Relaxed surfaces of Sm2GeSi (Amm2)

Miller indices refer to the conventional cell with roughly a = 4.0 Å, b = 4.4 Å, c = 10.8 Å. A slab's termination, or an adsorbate's site, needn't be the most stable one. Unless it was free, the lattice is the bulk crystal's, which may come from another functional.

A (001) slab (3 Ge, 3 Si and 6 Sm atoms), relaxed in r2SCAN with the first 4 atoms held:
12
Lattice="3.9519 0 0 0 4.4057 0 0 0 29.33" pbc="T T F"
Sm 0 2.203 13.153
Si 1.976 0 13.811
Ge 0 0 15.498
Sm 1.976 2.203 16.177
Sm 0 0 7.782
Si 1.976 2.203 8.384
Ge 0 2.203 10.079
Sm 1.976 0 10.742
Sm 0 0 18.584
Si 1.976 2.203 19.235
Ge 0 2.203 20.952
Sm 1.976 0 21.511

A (111) slab (5 Ge, 5 Si and 10 Sm atoms), relaxed in r2SCAN with the first 6 atoms held:
20
Lattice="5.853 0 0 1.6581 5.6814 0 0 0 27.7948" pbc="T T F"
Si 5.644 2.476 11.547
Ge 1.354 3.394 13.408
Sm 1.155 0.37 13.586
Sm 4.205 2.562 14.214
Si 5.644 5.225 14.386
Ge 5.549 0.462 16.248
Ge 2.842 3.47 7.721
Sm 2.714 0.455 7.949
Sm 5.787 2.744 8.583
Si 7.354 5.374 8.64
Ge 1.357 0.634 10.591
Sm 2.825 3.288 10.743
Sm 5.869 5.487 11.358
Sm 1.146 3.127 16.444
Sm 4.19 5.33 17.045
Si 3.978 2.308 17.2
Sm 5.409 0.199 19.233
Ge 5.514 3.25 19.185
Sm 2.642 2.488 19.828
Si 4.139 5.172 20.023
